Relaxed structures: P21/c MoO2(010) on Fm-3m ZrO2(111)

3 cells of MoO2(010) on 7 of ZrO2(111), with [201] along [2-31]; the film is strained by −0.6% and −2.7% in the plane and +2.0% along its normal. The learned potential PET-MAD placed the film on the substrate, for up to three pairs of terminations. DFT then relaxed up to 6 Å on each side of the interface, with the rest of the substrate held and the rest of the film rigid, and the same atoms of each slab alone.

The interface (30 Mo, 158 O and 49 Zr atoms), relaxed in r2SCAN+rVV10:
237
Lattice="-1.7963 9.3339 0 -7.1852 -6.2226 0 0 0 46.08" pbc="T T F"
O -7.182 -4.148 6.697
O -5.386 -1.037 6.697
O -1.793 -1.037 6.697
O -7.182 2.074 6.697
O -3.59 2.074 6.697
O -5.386 5.186 6.697
O -1.793 5.186 6.697
Zr -5.391 -3.12 7.491
Zr -7.187 -0.008 7.491
Zr -3.594 -0.008 7.491
Zr -5.391 3.103 7.491
Zr -1.798 3.103 7.491
Zr -3.594 6.214 7.491
Zr -1.798 9.326 7.491
O -7.183 -2.076 8.231
O -3.591 -2.076 8.231
O -5.387 1.035 8.231
O -1.794 1.035 8.231
O -7.183 4.146 8.231
O -3.591 4.146 8.231
O -1.794 7.258 8.231
O -5.388 -3.113 9.639
O -7.184 -0.002 9.639
O -3.592 -0.002 9.639
O -5.388 3.109 9.639
O -1.796 3.109 9.639
O -3.592 6.221 9.639
O -1.796 9.332 9.639
Zr -7.19 -2.076 10.385
Zr -3.597 -2.076 10.385
Zr -5.393 1.035 10.385
Zr -1.801 1.035 10.385
Zr -7.19 4.146 10.385
Zr -3.597 4.146 10.385
Zr -1.801 7.257 10.385
O -7.184 -4.15 11.114
O -5.388 -1.039 11.114
O -1.796 -1.039 11.114
O -7.184 2.073 11.114
O -3.592 2.072 11.114
O -5.388 5.184 11.114
O -1.796 5.184 11.114
O -7.185 -2.074 12.583
O -3.593 -2.074 12.583
O -5.389 1.037 12.583
O -1.796 1.037 12.583
O -7.185 4.148 12.583
O -3.593 4.148 12.583
O -1.796 7.26 12.583
Zr -7.185 -4.148 13.317
Zr -5.389 -1.037 13.317
Zr -1.796 -1.037 13.317
Zr -7.185 2.074 13.317
Zr -3.593 2.074 13.317
Zr -5.389 5.186 13.317
Zr -1.796 5.186 13.317
O -5.389 -3.111 14.05
O -7.185 0 14.05
O -3.593 0 14.05
O 0 0 14.05
O -5.389 3.111 14.05
O -1.796 3.111 14.05
O -3.593 6.223 14.05
O -7.185 -4.148 15.517
O -5.389 -1.037 15.517
O -1.796 -1.037 15.517
O -7.185 2.074 15.517
O -3.593 2.074 15.517
O -5.389 5.186 15.517
O -1.796 5.186 15.517
Zr -5.389 -3.111 16.25
Zr -7.185 0 16.25
Zr -3.593 0 16.25
Zr 0 0 16.25
Zr -5.389 3.111 16.25
Zr -1.796 3.111 16.25
Zr -3.593 6.223 16.25
O -7.185 -2.074 16.983
O -3.593 -2.074 16.983
O -5.389 1.037 16.983
O -1.796 1.037 16.983
O -7.185 4.148 16.983
O -3.593 4.148 16.983
O -1.796 7.26 16.983
O -5.389 -3.111 18.45
O -7.185 0 18.45
O -3.593 0 18.45
O 0 0 18.45
O -5.389 3.111 18.45
O -1.796 3.111 18.45
O -3.593 6.223 18.45
Zr -7.185 -2.074 19.183
Zr -3.593 -2.074 19.183
Zr -5.389 1.037 19.183
Zr -1.796 1.037 19.183
Zr -7.185 4.148 19.183
Zr -3.593 4.148 19.183
Zr -1.796 7.26 19.183
O -7.185 -4.148 19.917
O -5.389 -1.037 19.917
O -1.796 -1.037 19.917
O -7.185 2.074 19.917
O -3.593 2.074 19.917
O -5.389 5.186 19.917
O -1.796 5.186 19.917
O -5.425 1.081 21.28
O -3.544 -2.088 21.437
O -7.19 -2.03 21.396
O -1.808 0.935 21.399
O -7.133 4.124 21.355
O -3.642 4.207 21.373
O -1.777 7.269 21.384
Zr -7.18 2.073 22.001
Zr -5.428 -1.063 22.111
Zr -3.587 2.041 22.085
Zr -1.836 5.107 22.101
Zr -5.413 5.255 22.117
Zr -7.198 -4.169 22.172
Zr -1.73 -1.035 22.175
O -1.858 3.041 22.648
O -5.421 -3.18 22.815
O -3.802 0.057 22.819
O -7.012 0.124 22.921
O -8.908 3.119 22.905
O -5.355 3.099 22.907
O -3.482 6.22 22.948
O -1.452 4.909 24.165
O -7.303 -4.045 24.332
O -1.998 -0.815 24.293
O -3.364 1.938 24.449
O -5.375 -1.29 24.467
O -5.371 5.767 24.628
O -1.492 7.416 24.714
O -7.134 3.813 24.875
Zr -3.833 0.015 24.988
Zr -5.179 3.207 25.009
Zr -7.187 -0.222 25.055
Zr -3.287 6.354 25.095
Zr -5.473 -3.312 25.221
Zr -0.041 0.008 25.217
O -5.708 1.158 25.181
Zr -1.794 3.111 25.216
O -3.513 4.339 25.242
O -7.204 -2.122 26.255
O -1.234 1.218 26.398
O -1.844 -1.524 26.637
O -1.698 5.951 26.756
O -4.357 -2.132 27.003
O -3.733 0.606 26.973
O -5.247 3.1 26.996
O -5.562 -4.354 27.107
O -7.994 2.272 27.105
O -2.476 3.25 27.182
Mo -2.961 -0.895 28.011
Mo -2.257 1.468 28.081
Mo -6.644 3.383 28.11
Mo -1.144 4.445 28.053
Mo -7.839 0.606 28.251
Mo -4.276 -3.572 28.355
O -6.268 1.544 29.031
O -0.807 2.569 29.02
O -1.57 -0.023 29.14
O -4.447 6.672 29.061
O -6.972 -0.95 29.186
O -5.277 4.246 29.3
O -4.277 -0.542 29.5
O -2.474 4.675 29.49
O -3.531 2.052 29.568
O -7.928 3.632 29.581
O -1.801 7.237 29.642
O -5.4 -3.08 29.714
Mo -5.01 1.024 30.535
Mo -6.906 -4.177 30.595
Mo -3.907 3.808 30.604
Mo -3.257 6.145 30.59
Mo -5.717 -1.278 30.655
Mo -0.367 -0.297 30.664
O -7.227 -2.38 31.559
O -1.845 -1.387 31.569
O -5.406 2.774 31.572
O -6.474 0.223 31.659
O -1.124 1.207 31.676
O -4.666 5.327 31.683
O -5.604 -4.489 32.038
O -3.777 0.689 32.011
O -1.99 5.879 32.025
O -4.529 -1.875 32.134
O -8.128 2.274 32.142
O -2.708 3.295 32.125
Mo -3.029 -0.828 33.044
Mo -6.621 3.32 33.044
Mo -1.232 4.357 33.044
Mo -7.75 0.501 33.114
Mo -2.361 1.538 33.114
Mo -5.953 5.687 33.114
O -6.269 1.558 34.075
O -0.88 2.595 34.075
O -4.473 6.743 34.075
O -7.018 -1.02 34.162
O -1.629 0.017 34.162
O -5.221 4.165 34.162
O -4.299 -0.496 34.511
O -7.891 3.653 34.511
O -2.503 4.69 34.511
O -5.361 -3.115 34.622
O -3.565 2.071 34.622
O -1.768 7.257 34.622
Mo -6.848 -4.164 35.509
Mo -5.051 1.021 35.509
Mo -3.255 6.207 35.509
Mo -5.751 -1.33 35.565
Mo -0.362 -0.293 35.565
Mo -3.955 3.856 35.565
O -7.224 -2.386 36.592
O -1.835 -1.349 36.592
O -5.427 2.799 36.592
O -6.481 0.176 36.66
O -1.092 1.214 36.66
O -4.685 5.362 36.66
O -5.636 -4.481 37.09
O -3.84 0.705 37.09
O -2.043 5.89 37.09
O -4.618 -1.853 37.169
O -8.211 2.296 37.169
O -2.822 3.333 37.169
Mo -3.046 -0.906 37.946
Mo -6.638 3.242 37.946
Mo -1.25 4.279 37.946
Mo -7.69 0.51 38.025
Mo -2.301 1.547 38.025
Mo -5.893 5.695 38.025
O -3.089 -2.416 39.122
O -6.681 1.732 39.122
O -1.292 2.769 39.122
O -7.982 -0.777 39.39
O -2.593 0.26 39.39
O -6.186 4.408 39.39

The strained slab of P21/c MoO2(010) alone (30 Mo and 60 O atoms), relaxed in r2SCAN+rVV10:
90
Lattice="-1.7963 9.3339 0 -7.1852 -6.2226 0 0 0 25.92" pbc="T T F"
O -4.014 -2.197 6.814
O -3.086 0.439 6.802
O -7.605 1.951 6.814
O -2.218 2.988 6.815
O -6.679 4.587 6.803
O -1.29 5.624 6.802
Mo -4.146 -3.587 8.141
Mo -3.144 -1.014 8.07
Mo -7.738 0.562 8.141
Mo -2.35 1.598 8.141
Mo -6.737 3.134 8.07
Mo -1.348 4.171 8.07
O -6.055 1.388 8.747
O -0.666 2.425 8.746
O -4.259 6.573 8.747
O -6.921 -1.115 8.796
O -1.532 -0.079 8.796
O -5.125 4.07 8.796
O -5.349 -3.168 9.516
O -4.28 -0.625 9.456
O -3.553 2.017 9.516
O -7.872 3.524 9.456
O -2.483 4.561 9.456
O -1.757 7.203 9.516
Mo -6.885 -4.264 10.478
Mo -5.81 -1.395 10.524
Mo -0.421 -0.358 10.524
Mo -5.089 0.922 10.478
Mo -4.014 3.79 10.524
Mo -3.292 6.107 10.478
O -7.321 -2.448 11.379
O -1.932 -1.411 11.379
O -5.524 2.738 11.379
O -6.594 0.128 11.492
O -1.205 1.165 11.492
O -4.798 5.314 11.492
O -5.673 -4.538 11.918
O -3.877 0.648 11.919
O -2.08 5.833 11.918
O -4.614 -1.921 11.991
O -8.207 2.227 11.991
O -2.818 3.264 11.991
Mo -3.104 -0.879 12.923
Mo -6.696 3.27 12.923
Mo -1.307 4.307 12.923
Mo -7.825 0.451 12.993
Mo -2.436 1.488 12.993
Mo -6.029 5.636 12.993
O -7.093 -1.071 14.042
O -1.704 -0.034 14.042
O -6.344 1.507 13.955
O -0.955 2.544 13.955
O -5.296 4.115 14.042
O -4.548 6.693 13.955
O -4.374 -0.546 14.39
O -7.966 3.602 14.39
O -2.578 4.639 14.39
O -5.436 -3.165 14.501
O -3.64 2.021 14.501
O -1.843 7.206 14.501
Mo -6.923 -4.215 15.388
Mo -5.826 -1.38 15.444
Mo -0.437 -0.343 15.444
Mo -5.126 0.971 15.388
Mo -4.03 3.805 15.444
Mo -3.33 6.156 15.388
O -7.299 -2.437 16.471
O -1.91 -1.399 16.471
O -6.556 0.126 16.539
O -1.167 1.163 16.539
O -5.502 2.749 16.471
O -4.76 5.312 16.539
O -5.711 -4.531 16.969
O -4.693 -1.903 17.048
O -3.914 0.654 16.969
O -8.286 2.245 17.048
O -2.897 3.282 17.048
O -2.118 5.84 16.969
Mo -3.121 -0.957 17.826
Mo -6.713 3.191 17.826
Mo -1.325 4.229 17.826
Mo -7.765 0.459 17.904
Mo -2.376 1.496 17.904
Mo -5.968 5.645 17.904
O -3.164 -2.467 19.001
O -6.756 1.682 19.001
O -1.367 2.719 19.001
O -8.057 -0.828 19.269
O -2.668 0.209 19.269
O -6.261 4.358 19.269
